Relaxed structures from a DFT study of Nb on Si's site in a stack of amorphous SiO2 between Ru(0001) electrodes with 1.1 more O per nm²

They can include metastable forms and reference structures, such as a clean host or a free molecule. Learned potentials proposed many of the starting structures, and made any amorphous part.

A periodic cell (NbO74Ru75Si35), relaxed in r2SCAN:
185
Lattice="9.7515 0 0 0.3751 9.7442 0 0.5397 -0.2174 29.5115" pbc="T T T"
Ru 9.29 0.433 0.046
Ru 7.393 2.429 0.047
Ru 2.921 3.744 0.02
Ru 5.55 4.381 0.04
Ru 1.089 5.683 0.027
Ru 3.626 6.275 0.004
Ru 4.436 8.855 0.038
Ru 6.299 6.931 0.054
Ru 8.926 7.626 0.053
Ru 1.793 8.31 0.057
Ru 7.056 9.541 0.085
Ru 1.778 2.639 2.039
Ru 1.027 0.046 2.088
Ru 3.646 0.685 2.057
Ru 6.278 1.347 2.064
Ru 8.912 1.978 2.084
Ru 4.398 3.282 2.053
Ru 7.031 3.94 2.078
Ru 9.655 4.581 2.082
Ru 2.53 5.223 2.099
Ru 5.168 5.878 2.075
Ru 7.778 6.529 2.084
Ru 0.628 7.158 2.11
Ru 3.293 7.825 2.097
Ru 5.914 8.47 2.098
Ru 8.548 9.125 2.1
Ru 9.277 0.477 4.235
Ru 2.162 1.121 4.23
Ru 4.78 1.77 4.197
Ru 7.405 2.408 4.237
Ru 0.282 3.065 4.236
Ru 2.904 3.704 4.222
Ru 5.532 4.36 4.229
Ru 8.158 5.014 4.245
Ru 1.028 5.653 4.229
Ru 3.66 6.309 4.207
Ru 6.282 6.953 4.233
Ru 8.913 7.608 4.233
Ru 1.782 8.257 4.231
Ru 4.404 8.919 4.213
Ru 7.025 9.564 4.228
Ru 0.656 7.169 6.343
Ru 5.894 8.464 6.298
Ru 1.018 0.016 6.367
Ru 3.65 0.666 6.388
Ru 6.271 1.311 6.401
Ru 8.905 1.979 6.38
Ru 1.763 2.623 6.381
Ru 4.397 3.28 6.374
Ru 7.006 3.919 6.368
Ru 9.652 4.569 6.384
Ru 2.523 5.213 6.37
Ru 5.165 5.875 6.382
Ru 7.758 6.531 6.407
Ru 3.276 7.836 6.387
Ru 8.508 9.141 6.37
Ru 9.243 0.463 8.433
Ru 2.176 1.098 8.43
Ru 4.75 1.813 8.412
Ru 7.38 2.359 8.422
Ru 0.302 3.04 8.429
Ru 2.89 3.71 8.424
Ru 5.505 4.38 8.437
Ru 1.055 5.656 8.417
Ru 3.603 6.257 8.409
Ru 1.789 8.257 8.44
Ru 8.134 4.97 8.472
Ru 6.278 6.882 8.502
Ru 8.914 7.599 8.462
Ru 4.283 8.94 8.482
Ru 7.093 9.612 8.497
O 5.834 8.494 9.593
O 8.505 4.846 10.521
Nb 8.52 6.612 10.819
O 10.14 7.079 11.73
O 7 7.009 11.926
O 5.659 9.118 12.611
O 2.819 0.624 13.014
O 4.512 6.687 12.951
Si 5.898 7.539 12.969
O 2.116 5.657 13.142
Si 1.039 6.88 13.19
Si 4.376 0.351 13.508
O 1.79 8.205 13.713
Si 3.59 5.686 13.839
O 5.133 1.724 13.894
O 4.388 4.28 13.956
O 9.528 6.686 14.188
Si 2.636 9.426 14.27
O 6.453 7.416 14.483
O 0.529 2.713 14.725
O 8.072 4.442 14.72
Si 4.577 2.935 14.837
O 4.193 9.158 14.771
Si 8.837 5.814 15.332
O 3.221 6.19 15.34
O 1.476 0.46 15.444
O 3.127 2.518 15.379
Si 9.164 3.539 15.537
Si 1.648 2.049 15.717
O 5.556 3.099 16.112
O 9.924 4.899 16.13
Si 6.507 7.367 16.091
O 7.931 6.642 16.362
O 6.555 8.845 16.724
O 8.656 2.595 16.773
O 5.31 6.523 16.799
Si 3.676 6.605 16.815
O 3.234 8.124 17.18
O 1.378 2.516 17.255
Si 5.773 2.796 17.691
O 6.468 1.359 17.973
Si 9.709 2.723 18.04
O 2.946 5.718 17.978
Si 6.381 9.578 18.151
O 6.719 3.908 18.339
O 4.333 2.875 18.431
O 4.468 -0.088 18.62
O 9.333 4.156 18.72
Si 3.542 8.732 18.652
O 1.935 -0.099 19.081
O 9.748 1.636 19.239
Si 7.845 4.533 19.284
O 7.47 6.099 19.299
O 7.177 8.766 19.289
Si 2.987 6.057 19.591
O 3.826 7.463 19.654
Si 3.791 3.143 19.924
Si 1.346 1.095 19.985
O 2.397 2.333 20.139
Si 7.66 7.477 20.11
O 3.616 4.725 20.23
O 9.238 7.64 20.327
O 1.676 6.369 20.477
O 7.826 3.896 20.773
O 4.93 2.709 21.003
O 0.957 0.425 21.387
Si 10.175 6.847 21.372
O 6.913 7.306 21.544
O 9.494 5.522 22.018
Si 8.571 4.197 22.168
O 3.694 1.033 22.444
Si 4.728 2.275 22.536
O 10.352 7.916 22.578
O 9.449 2.935 22.703
Si 1.359 9.341 22.767
Si 6.779 7.909 23.035
O 7.818 9.177 23.137
O 7.391 4.413 23.243
O 5.293 8.508 23.223
O 6.042 1.679 23.254
O 2.768 8.746 23.271
O 4.134 3.496 23.428
Si 4.115 9.552 23.497
O 0.59 0.718 23.886
Si 6.989 0.672 24.091
Si 9.563 2.124 24.115
O 6.998 6.785 24.184
Si 7.08 5.215 24.603
O 8.126 1.636 24.673
O 3.81 0.54 24.941
Si 4.197 4.13 24.919
O 3.24 5.404 25.105
O 10.162 3.125 25.245
O 5.706 4.623 25.227
O 6.292 -0.13 25.298
O 8.227 4.94 25.692
O 3.649 2.991 25.974
Si 9.624 4.326 26.241
O 0.899 5.585 26.202
Si 3.786 1.426 26.28
O 2.658 7.665 26.312
Si 2.44 6.04 26.371
Si 6.284 9.525 26.853
O 5.213 1.277 27.122
O 2.661 0.605 27.161
O 4.979 8.547 27.216
Si 3.267 8.666 27.468
O 7.615 9.149 27.614
O 9.433 3.738 27.742
O 2.97 5.437 27.797
Ru 2.665 0.92 29.506
Ru 5.31 1.582 29.491
Ru 0.778 2.882 29.508
Ru 8.713 4.776 29.497

A periodic cell (NbO74Ru75Si35), relaxed in r2SCAN:
185
Lattice="9.7515 0 0 0.3751 9.7442 0 0.5397 -0.2174 29.5115" pbc="T T T"
Ru 9.36 0.491 0.021
Ru 7.465 2.499 0.008
Ru 5.617 4.437 0.007
Ru 1.154 5.745 0.006
Ru 6.364 6.996 0.023
Ru 8.999 7.684 0.028
Ru 1.854 8.362 0.044
Ru 4.497 8.915 0.016
Ru 7.123 9.596 0.046
Ru 3.72 0.752 2.029
Ru 6.346 1.407 2.025
Ru 1.851 2.701 2.013
Ru 4.473 3.34 2.022
Ru 7.102 4 2.048
Ru 5.235 5.942 2.044
Ru 1.099 0.111 2.064
Ru 8.985 2.045 2.054
Ru 9.728 4.641 2.056
Ru 2.605 5.288 2.072
Ru 7.847 6.596 2.057
Ru 0.692 7.222 2.093
Ru 3.367 7.881 2.075
Ru 5.989 8.535 2.075
Ru 8.618 9.187 2.072
Ru 9.36 0.547 4.193
Ru 2.239 1.196 4.189
Ru 4.861 1.829 4.18
Ru 7.48 2.481 4.198
Ru 0.362 3.132 4.206
Ru 2.982 3.773 4.194
Ru 5.609 4.423 4.191
Ru 8.237 5.079 4.207
Ru 1.107 5.718 4.201
Ru 3.738 6.376 4.195
Ru 6.351 7.019 4.212
Ru 8.988 7.675 4.223
Ru 1.855 8.327 4.193
Ru 4.48 8.985 4.189
Ru 7.102 9.635 4.199
Ru 1.096 0.088 6.338
Ru 3.729 0.749 6.335
Ru 8.985 2.047 6.339
Ru 1.85 2.696 6.346
Ru 4.481 3.34 6.349
Ru 7.095 3.994 6.341
Ru 2.606 5.293 6.35
Ru 5.217 5.922 6.331
Ru 7.855 6.592 6.337
Ru 0.74 7.236 6.339
Ru 3.352 7.896 6.333
Ru 5.966 8.545 6.327
Ru 8.605 9.211 6.304
Ru 6.351 1.399 6.358
Ru 9.722 4.647 6.358
Ru 9.384 0.556 8.387
Ru 2.226 1.181 8.392
Ru 4.863 1.84 8.389
Ru 7.463 2.454 8.388
Ru 0.395 3.115 8.394
Ru 2.973 3.779 8.397
Ru 5.569 4.403 8.395
Ru 8.231 5.009 8.444
Ru 1.14 5.734 8.398
Ru 3.738 6.382 8.392
Ru 6.347 7.071 8.403
Ru 8.998 7.685 8.427
Ru 1.852 8.329 8.397
Ru 4.436 8.97 8.39
Ru 7.093 9.615 8.405
O 7.496 8.059 9.909
O 8.287 4.814 10.484
Nb 8.307 6.565 10.919
O 9.938 6.945 11.834
O 6.873 6.694 12.18
O 5.6 8.958 12.676
O 2.776 0.54 13.007
O 4.342 6.593 13.047
Si 5.758 7.381 13.111
O 1.952 5.562 13.255
Si 0.906 6.813 13.271
Si 4.32 0.245 13.532
O 1.712 8.145 13.673
O 5.078 1.621 13.917
Si 3.437 5.579 13.932
O 4.238 4.171 14.015
O 9.44 6.716 14.337
Si 2.553 9.358 14.258
O 6.279 7.288 14.63
O 0.513 2.691 14.76
O 8.037 4.401 14.758
O 4.094 9.08 14.796
Si 4.514 2.825 14.872
O 1.364 0.384 15.419
Si 8.758 5.77 15.427
O 3.114 6.1 15.435
O 3.099 2.35 15.455
Si 9.133 3.497 15.572
Si 1.589 1.956 15.749
O 5.519 3.029 16.122
O 9.867 4.856 16.196
Si 6.387 7.249 16.228
O 7.823 6.542 16.473
O 8.61 2.538 16.791
O 6.433 8.742 16.822
O 5.199 6.396 16.937
Si 3.569 6.529 16.906
O 3.193 8.073 17.242
O 1.32 2.421 17.288
Si 5.724 2.745 17.71
O 6.399 1.299 17.998
Si 9.652 2.654 18.07
O 2.795 5.68 18.064
Si 6.31 9.525 18.227
O 4.276 2.848 18.431
O 6.676 3.85 18.367
O 4.407 -0.132 18.73
Si 3.487 8.675 18.721
O 9.286 4.088 18.75
O 2.24 9.576 19.13
O 9.685 1.573 19.274
Si 7.801 4.486 19.309
O 7.447 6.058 19.317
O 7.145 8.732 19.349
Si 2.914 6.006 19.672
O 3.769 7.402 19.715
Si 3.74 3.092 19.932
Si 1.288 1.042 20.019
O 2.348 2.276 20.148
Si 7.63 7.428 20.147
O 3.562 4.667 20.272
O 9.205 7.597 20.386
O 1.637 6.32 20.596
O 7.78 3.873 20.808
O 4.9 2.659 20.987
O 0.9 0.392 21.429
Si 10.124 6.818 21.456
O 6.871 7.238 21.571
O 9.431 5.501 22.096
Si 8.525 4.162 22.204
O 3.669 1.014 22.449
Si 4.716 2.247 22.528
O 9.419 2.899 22.71
O 10.307 7.895 22.653
Si 1.328 9.315 22.813
Si 6.749 7.876 23.048
O 7.796 9.142 23.118
O 6.038 1.647 23.224
O 5.266 8.483 23.223
O 7.353 4.363 23.289
O 2.748 8.722 23.282
O 4.152 3.481 23.422
Si 4.095 9.532 23.5
O 0.586 0.703 23.928
Si 6.978 0.643 24.07
Si 9.545 2.105 24.131
O 6.974 6.762 24.204
Si 7.061 5.197 24.634
O 8.106 1.605 24.673
O 3.803 0.533 24.934
Si 4.189 4.123 24.91
O 3.232 5.402 25.07
O 10.141 3.123 25.244
O 6.275 -0.161 25.27
O 5.69 4.61 25.267
O 8.223 4.945 25.714
O 3.623 2.99 25.959
Si 9.629 4.332 26.239
O 0.911 5.585 26.196
Si 3.793 1.43 26.266
Si 2.455 6.048 26.347
O 2.681 7.672 26.283
Si 6.3 9.535 26.833
O 5.234 1.294 27.081
O 2.679 0.613 27.159
O 4.999 8.56 27.209
Si 3.284 8.668 27.449
O 7.644 9.174 27.576
O 9.451 3.74 27.741
O 3.012 5.458 27.768
Ru 2.725 0.973 29.479
Ru 5.378 1.64 29.461
Ru 0.847 2.936 29.486
Ru 3.532 3.59 29.499
Ru 8.784 4.837 29.483
Ru 4.235 6.113 29.493

A periodic cell (NbO74Ru75Si35), relaxed in r2SCAN:
185
Lattice="9.7515 0 0 0.3751 9.7442 0 0.5397 -0.2174 29.5115" pbc="T T T"
Ru 2.16 1.145 0.013
Ru 4.813 1.806 0.003
Ru 0.282 3.108 0.017
Ru 2.964 3.76 0.037
Ru 8.22 5.002 0.003
Ru 1.128 5.697 0.049
Ru 3.668 6.284 0.025
Ru 9.335 0.443 0.069
Ru 7.434 2.447 0.058
Ru 5.586 4.384 0.053
Ru 6.337 6.941 0.065
Ru 8.969 7.635 0.075
Ru 1.827 8.322 0.074
Ru 4.476 8.866 0.051
Ru 7.091 9.549 0.092
Ru 1.071 0.06 2.109
Ru 3.691 0.696 2.079
Ru 6.312 1.357 2.077
Ru 8.959 1.995 2.103
Ru 1.819 2.65 2.061
Ru 4.442 3.288 2.075
Ru 7.071 3.954 2.09
Ru 9.696 4.591 2.103
Ru 2.574 5.24 2.116
Ru 5.201 5.889 2.088
Ru 7.819 6.542 2.103
Ru 0.666 7.168 2.134
Ru 3.341 7.833 2.112
Ru 5.955 8.483 2.117
Ru 8.585 9.136 2.107
Ru 9.328 0.489 4.24
Ru 2.201 1.134 4.247
Ru 4.828 1.77 4.243
Ru 7.445 2.433 4.23
Ru 2.944 3.718 4.244
Ru 5.575 4.366 4.24
Ru 3.701 6.323 4.245
Ru 6.324 6.964 4.233
Ru 1.826 8.268 4.231
Ru 4.453 8.925 4.243
Ru 7.069 9.576 4.237
Ru 0.324 3.071 4.26
Ru 8.204 5.028 4.256
Ru 1.071 5.665 4.258
Ru 8.947 7.621 4.26
Ru 8.566 9.158 6.299
Ru 1.054 0.038 6.41
Ru 3.693 0.691 6.381
Ru 6.319 1.321 6.412
Ru 8.956 1.973 6.409
Ru 1.817 2.632 6.4
Ru 4.439 3.293 6.396
Ru 7.058 3.939 6.392
Ru 9.695 4.585 6.396
Ru 2.574 5.228 6.395
Ru 5.2 5.878 6.372
Ru 7.82 6.54 6.426
Ru 0.681 7.185 6.388
Ru 3.321 7.838 6.38
Ru 5.958 8.483 6.415
Ru 4.85 1.76 8.445
Ru 7.397 2.442 8.424
Ru 0.359 3.041 8.449
Ru 2.93 3.733 8.44
Ru 5.541 4.351 8.444
Ru 1.102 5.687 8.441
Ru 3.691 6.334 8.444
Ru 1.857 8.227 8.436
Ru 4.468 8.914 8.444
Ru 9.392 0.543 8.518
Ru 2.168 1.12 8.45
Ru 8.217 4.96 8.503
Ru 6.235 6.937 8.461
Ru 8.926 7.594 8.524
Ru 6.972 9.593 8.52
O 8.555 9.216 9.691
O 8.385 4.791 10.594
Nb 8.424 6.562 10.814
O 10.057 7.033 11.71
O 6.871 7.011 11.857
O 5.555 9.114 12.558
Si 5.807 7.54 12.942
O 2.741 0.642 12.997
O 4.434 6.673 12.958
O 2.045 5.638 13.135
Si 0.97 6.864 13.166
Si 4.299 0.354 13.478
O 1.721 8.204 13.659
Si 3.512 5.672 13.844
O 5.074 1.713 13.877
O 4.315 4.27 13.978
O 9.472 6.683 14.182
Si 2.56 9.421 14.238
O 6.406 7.441 14.441
O 0.504 2.724 14.732
O 8.034 4.429 14.72
O 4.119 9.145 14.732
Si 4.531 2.917 14.841
Si 8.787 5.81 15.328
O 3.131 6.195 15.335
O 1.406 0.443 15.424
O 3.095 2.472 15.398
Si 9.132 3.539 15.545
Si 1.606 2.026 15.719
O 5.524 3.082 16.106
O 9.873 4.908 16.142
Si 6.448 7.375 16.052
O 7.867 6.648 16.336
O 5.253 6.517 16.747
O 6.488 8.848 16.697
O 8.625 2.586 16.775
Si 3.621 6.606 16.801
O 3.199 8.127 17.179
O 1.343 2.489 17.259
Si 5.745 2.786 17.688
O 6.44 1.348 17.968
Si 9.676 2.702 18.046
O 2.908 5.716 17.97
Si 6.344 9.568 18.135
O 6.692 3.896 18.34
O 4.307 2.867 18.429
O 4.438 -0.092 18.626
O 9.308 4.135 18.726
Si 3.513 8.724 18.654
O 1.905 -0.114 19.09
O 9.716 1.617 19.246
Si 7.82 4.516 19.289
O 7.459 6.084 19.304
O 7.152 8.742 19.253
Si 2.958 6.05 19.583
O 3.806 7.45 19.646
Si 3.763 3.135 19.922
Si 1.318 1.084 19.99
O 2.369 2.323 20.136
Si 7.637 7.471 20.102
O 3.582 4.717 20.223
O 9.211 7.652 20.332
O 1.647 6.372 20.466
O 7.802 3.882 20.781
O 4.901 2.707 21.005
O 0.938 0.421 21.396
Si 10.152 6.851 21.368
O 6.882 7.313 21.534
O 9.469 5.523 22.006
Si 8.559 4.192 22.168
O 3.673 1.04 22.46
Si 4.714 2.276 22.54
O 10.343 7.911 22.58
O 9.45 2.937 22.702
Si 1.346 9.337 22.777
Si 6.764 7.91 23.03
O 7.808 9.175 23.13
O 6.031 1.672 23.246
O 5.281 8.513 23.229
O 7.39 4.405 23.255
O 2.757 8.747 23.285
O 4.139 3.502 23.438
Si 4.103 9.555 23.509
O 0.578 0.717 23.893
Si 6.982 0.67 24.085
Si 9.556 2.128 24.117
O 6.992 6.783 24.175
Si 7.084 5.218 24.61
O 8.115 1.643 24.664
Si 4.206 4.132 24.931
O 3.81 0.539 24.954
O 3.252 5.408 25.12
O 10.154 3.127 25.249
O 5.716 4.622 25.241
O 6.298 -0.134 25.299
O 8.239 4.957 25.697
O 3.658 2.991 25.984
O 0.915 5.582 26.219
Si 3.799 1.427 26.293
Si 9.63 4.33 26.25
O 2.675 7.667 26.33
Si 2.455 6.042 26.389
Si 6.301 9.528 26.858
O 5.231 1.28 27.125
O 2.681 0.607 27.184
O 5 8.548 27.227
Si 3.29 8.666 27.485
O 7.633 9.159 27.62
O 9.443 3.739 27.752
O 2.994 5.443 27.814

A periodic cell (NbO74Ru75Si35), relaxed in r2SCAN:
185
Lattice="9.7515 0 0 0.3751 9.7442 0 0.5397 -0.2174 29.5115" pbc="T T T"
Ru 9.413 0.483 0.022
Ru 7.523 2.494 0.008
Ru 5.671 4.43 0.011
Ru 1.209 5.736 0.012
Ru 6.422 6.989 0.021
Ru 9.05 7.679 0.032
Ru 4.549 8.909 0.017
Ru 7.175 9.593 0.04
Ru 1.908 8.354 0.054
Ru 3.777 0.743 2.029
Ru 6.399 1.399 2.023
Ru 1.907 2.696 2.014
Ru 4.527 3.332 2.027
Ru 5.288 5.937 2.045
Ru 1.153 0.108 2.071
Ru 9.042 2.037 2.06
Ru 7.158 3.992 2.051
Ru 9.782 4.633 2.06
Ru 2.662 5.281 2.076
Ru 7.903 6.589 2.061
Ru 0.747 7.214 2.095
Ru 3.425 7.875 2.08
Ru 6.044 8.53 2.075
Ru 8.671 9.184 2.069
Ru 9.416 0.537 4.199
Ru 2.299 1.19 4.196
Ru 4.919 1.822 4.189
Ru 7.538 2.468 4.196
Ru 0.418 3.119 4.195
Ru 3.039 3.765 4.199
Ru 5.658 4.415 4.2
Ru 8.295 5.075 4.212
Ru 1.166 5.717 4.199
Ru 3.794 6.366 4.205
Ru 6.408 7.022 4.212
Ru 9.045 7.677 4.221
Ru 1.916 8.321 4.195
Ru 4.548 8.973 4.197
Ru 7.157 9.625 4.199
Ru 1.163 0.087 6.335
Ru 1.912 2.692 6.347
Ru 7.158 3.974 6.317
Ru 9.8 4.634 6.341
Ru 5.269 5.918 6.332
Ru 7.926 6.575 6.332
Ru 0.8 7.226 6.342
Ru 3.413 7.89 6.337
Ru 8.653 9.21 6.304
Ru 3.789 0.738 6.352
Ru 6.405 1.384 6.361
Ru 9.034 2.052 6.353
Ru 4.532 3.324 6.367
Ru 2.66 5.278 6.352
Ru 6.034 8.554 6.361
Ru 9.442 0.579 8.376
Ru 2.291 1.172 8.403
Ru 4.901 1.809 8.401
Ru 7.555 2.447 8.396
Ru 0.4 3.139 8.398
Ru 3.046 3.766 8.403
Ru 5.651 4.422 8.418
Ru 1.149 5.728 8.407
Ru 3.748 6.366 8.394
Ru 6.369 6.962 8.364
Ru 9.074 7.727 8.397
Ru 1.944 8.32 8.389
Ru 4.522 8.97 8.398
Ru 8.321 5.071 8.464
Ru 7.195 9.605 8.456
O 6.918 5.514 9.953
O 8.145 8.532 10.161
Nb 8.162 6.779 10.793
O 9.79 6.609 11.79
O 6.881 6.913 12.205
O 5.454 9.032 12.605
O 2.632 0.613 12.897
O 4.345 6.593 13.053
Si 5.696 7.491 13.114
O 1.94 5.565 13.245
Si 0.824 6.747 13.19
O 1.565 8.173 13.405
Si 4.158 0.299 13.461
O 4.942 1.643 13.898
Si 3.405 5.622 13.948
O 4.173 4.204 14.095
Si 2.373 9.371 14.083
O 9.439 6.728 14.346
O 6.21 7.471 14.636
O 0.384 2.724 14.742
O 3.896 9.083 14.668
O 7.946 4.458 14.77
Si 4.402 2.819 14.898
O 1.183 0.373 15.263
O 2.97 2.325 15.428
Si 8.707 5.813 15.427
O 3.043 6.208 15.42
Si 9.023 3.528 15.582
Si 1.452 1.922 15.685
O 5.42 2.972 16.144
O 9.775 4.869 16.222
Si 6.336 7.331 16.223
O 7.779 6.632 16.442
O 8.495 2.547 16.784
O 5.162 6.424 16.892
Si 3.535 6.594 16.893
O 6.345 8.797 16.878
O 1.197 2.326 17.245
O 3.203 8.139 17.261
Si 5.653 2.752 17.737
O 2.765 5.73 18.044
O 6.358 1.33 18.079
Si 9.556 2.607 18.056
Si 6.257 9.558 18.295
O 4.196 2.849 18.439
O 6.59 3.885 18.375
O 9.217 4.045 18.747
O 4.364 -0.087 18.825
Si 3.459 8.7 18.762
O 2.184 9.564 19.162
O 9.607 1.541 19.275
Si 7.746 4.483 19.311
O 7.439 6.066 19.315
O 7.1 8.737 19.387
Si 2.874 6.024 19.659
O 3.75 7.407 19.727
Si 3.662 3.094 19.939
Si 1.216 1.037 20.03
O 2.269 2.279 20.152
Si 7.595 7.426 20.165
O 3.484 4.67 20.261
O 9.164 7.626 20.413
O 1.594 6.354 20.572
O 7.729 3.884 20.818
O 4.835 2.669 20.985
O 0.842 0.394 21.448
Si 10.094 6.83 21.46
O 6.836 7.21 21.584
O 9.412 5.499 22.082
Si 8.503 4.164 22.202
O 3.634 1.02 22.461
Si 4.688 2.247 22.526
O 9.403 2.899 22.696
O 10.288 7.887 22.673
Si 1.3 9.314 22.828
Si 6.724 7.869 23.054
O 7.776 9.133 23.103
O 6.02 1.634 23.194
O 5.244 8.484 23.224
O 7.354 4.365 23.31
O 2.725 8.727 23.291
O 4.153 3.482 23.435
Si 4.073 9.533 23.507
O 0.567 0.706 23.943
Si 6.963 0.64 24.05
Si 9.526 2.111 24.122
O 6.952 6.764 24.219
O 8.082 1.614 24.652
Si 7.06 5.201 24.653
O 3.8 0.53 24.942
Si 4.194 4.119 24.924
O 3.241 5.401 25.075
O 10.122 3.131 25.234
O 6.277 -0.166 25.26
O 5.695 4.6 25.288
O 8.228 4.965 25.733
O 3.627 2.986 25.972
Si 9.632 4.335 26.246
O 0.926 5.578 26.212
Si 3.808 1.427 26.274
O 2.698 7.67 26.29
Si 2.47 6.045 26.356
Si 6.321 9.533 26.827
O 5.256 1.291 27.076
O 2.704 0.606 27.176
O 5.025 8.554 27.21
Si 3.312 8.66 27.455
O 7.667 9.174 27.568
O 9.466 3.726 27.744
O 3.045 5.455 27.77
Ru 2.779 0.967 29.487
Ru 5.426 1.634 29.465
Ru 0.902 2.931 29.484
Ru 3.587 3.584 29.502
Ru 8.833 4.831 29.489
Ru 4.282 6.11 29.5

A periodic cell (NbO74Ru75Si35), relaxed in r2SCAN:
185
Lattice="9.7515 0 0 0.3751 9.7442 0 0.5397 -0.2174 29.5115" pbc="T T T"
Ru 9.284 0.527 0.046
Ru 7.39 2.53 0.032
Ru 0.228 3.187 0
Ru 2.913 3.848 0.008
Ru 5.544 4.473 0.035
Ru 1.077 5.779 0.032
Ru 3.619 6.369 0.014
Ru 6.284 7.027 0.048
Ru 4.425 8.951 0.046
Ru 8.924 7.72 0.054
Ru 1.78 8.399 0.061
Ru 7.049 9.632 0.082
Ru 1.775 2.735 2.035
Ru 1.02 0.151 2.091
Ru 3.64 0.788 2.056
Ru 6.262 1.448 2.053
Ru 8.909 2.083 2.082
Ru 4.392 3.378 2.05
Ru 7.021 4.039 2.072
Ru 9.65 4.68 2.077
Ru 2.526 5.325 2.105
Ru 5.152 5.979 2.071
Ru 7.763 6.626 2.084
Ru 0.616 7.257 2.112
Ru 3.288 7.919 2.102
Ru 5.906 8.572 2.108
Ru 8.538 9.229 2.097
Ru 9.278 0.59 4.216
Ru 2.152 1.232 4.22
Ru 4.776 1.87 4.215
Ru 7.397 2.517 4.216
Ru 0.277 3.169 4.226
Ru 2.894 3.813 4.226
Ru 5.524 4.464 4.232
Ru 8.146 5.119 4.238
Ru 1.027 5.764 4.239
Ru 3.644 6.409 4.236
Ru 6.269 7.06 4.232
Ru 8.903 7.712 4.239
Ru 1.769 8.364 4.221
Ru 4.402 9.019 4.223
Ru 7.012 9.677 4.219
Ru 8.505 9.265 6.296
Ru 1.007 0.124 6.363
Ru 3.639 0.786 6.366
Ru 6.255 1.431 6.39
Ru 8.89 2.095 6.383
Ru 1.766 2.739 6.379
Ru 4.384 3.38 6.382
Ru 6.999 4.03 6.372
Ru 9.64 4.681 6.35
Ru 2.502 5.329 6.389
Ru 5.128 5.976 6.38
Ru 7.748 6.62 6.371
Ru 0.659 7.271 6.372
Ru 3.26 7.944 6.371
Ru 5.895 8.589 6.371
Ru 9.273 0.61 8.403
Ru 2.134 1.215 8.421
Ru 4.738 1.863 8.426
Ru 7.373 2.514 8.414
Ru 10.021 3.146 8.42
Ru 2.916 3.81 8.43
Ru 5.498 4.47 8.434
Ru 3.63 6.419 8.427
Ru 6.19 7.026 8.412
Ru 8.876 7.769 8.396
Ru 1.811 8.382 8.422
Ru 4.386 9.017 8.424
Ru 8.124 5.121 8.485
Ru 0.947 5.743 8.488
Ru 7.042 9.68 8.461
O 9.326 5.334 10.164
O 8.282 8.626 10.166
Nb 8.601 6.939 10.929
O 10.209 7.294 11.901
O 7.016 6.718 12.01
O 5.704 8.911 12.675
O 4.49 6.537 12.98
Si 5.909 7.32 13.026
O 2.857 0.397 13.141
O 2.083 5.563 13.182
Si 1.059 6.828 13.322
Si 4.436 0.162 13.581
Si 3.576 5.513 13.849
O 5.174 1.561 13.915
O 4.378 4.102 13.887
O 1.851 8.022 14.048
O 9.478 6.56 14.207
O 6.446 7.176 14.54
Si 2.729 9.272 14.473
O 8.105 4.264 14.719
O 0.593 2.549 14.76
Si 4.62 2.802 14.825
O 4.309 9.021 14.905
Si 8.828 5.651 15.347
O 3.189 2.408 15.423
O 3.276 5.939 15.384
Si 9.215 3.387 15.54
O 1.585 0.355 15.62
Si 1.716 1.956 15.795
O 5.601 3.024 16.092
O 9.961 4.764 16.111
Si 6.517 7.195 16.15
O 7.918 6.425 16.414
O 6.647 8.692 16.724
O 8.707 2.479 16.8
Si 3.661 6.441 16.85
O 5.297 6.423 16.894
O 3.159 7.958 17.161
O 1.431 2.492 17.304
Si 5.8 2.707 17.677
O 6.462 1.251 17.934
O 2.92 5.579 18.018
Si 9.746 2.669 18.069
Si 6.388 9.466 18.118
O 6.76 3.802 18.334
O 4.367 2.812 18.427
O 4.826 9.528 18.497
Si 3.517 8.62 18.604
O 9.351 4.104 18.729
O 2.317 9.566 19.055
O 9.777 1.578 19.261
Si 7.856 4.46 19.291
O 7.455 6.02 19.317
O 7.144 8.69 19.309
Si 2.98 5.964 19.618
O 3.814 7.376 19.632
Si 3.824 3.07 19.923
Si 1.379 1.015 19.981
O 2.44 2.242 20.132
Si 7.65 7.403 20.123
O 3.628 4.644 20.264
O 9.232 7.565 20.329
O 1.678 6.294 20.508
O 7.841 3.824 20.78
O 4.965 2.638 21.001
O 0.99 0.349 21.382
Si 10.17 6.787 21.386
O 6.914 7.245 21.561
O 9.485 5.469 22.038
Si 8.567 4.141 22.181
O 3.698 1.002 22.455
Si 4.743 2.236 22.541
O 10.353 7.864 22.584
O 9.448 2.886 22.725
Si 1.368 9.285 22.774
Si 6.779 7.865 23.045
O 7.822 9.13 23.145
O 7.377 4.367 23.242
O 5.296 8.475 23.222
O 6.052 1.638 23.266
O 2.777 8.698 23.281
O 4.157 3.476 23.414
Si 4.118 9.516 23.503
O 0.594 0.669 23.883
Si 6.993 0.624 24.101
Si 9.568 2.072 24.134
O 6.993 6.742 24.194
Si 7.083 5.172 24.605
O 8.133 1.579 24.691
O 3.807 0.51 24.942
Si 4.203 4.112 24.907
O 3.266 5.401 25.1
O 5.716 4.578 25.24
O 6.282 -0.175 25.301
O 10.166 3.071 25.268
O 8.247 4.906 25.676
O 3.622 2.979 25.946
Si 9.636 4.293 26.243
O 0.924 5.54 26.195
Si 3.775 1.419 26.267
O 2.656 7.654 26.311
Si 2.456 6.027 26.369
Si 6.269 9.526 26.857
O 5.208 1.287 27.096
O 2.644 0.616 27.151
O 4.96 8.562 27.233
Si 3.242 8.675 27.466
O 7.599 9.153 27.622
O 9.414 3.74 27.755
O 2.987 5.444 27.806
Ru 2.655 1.006 29.504
Ru 5.298 1.673 29.488
Ru 8.715 4.875 29.503
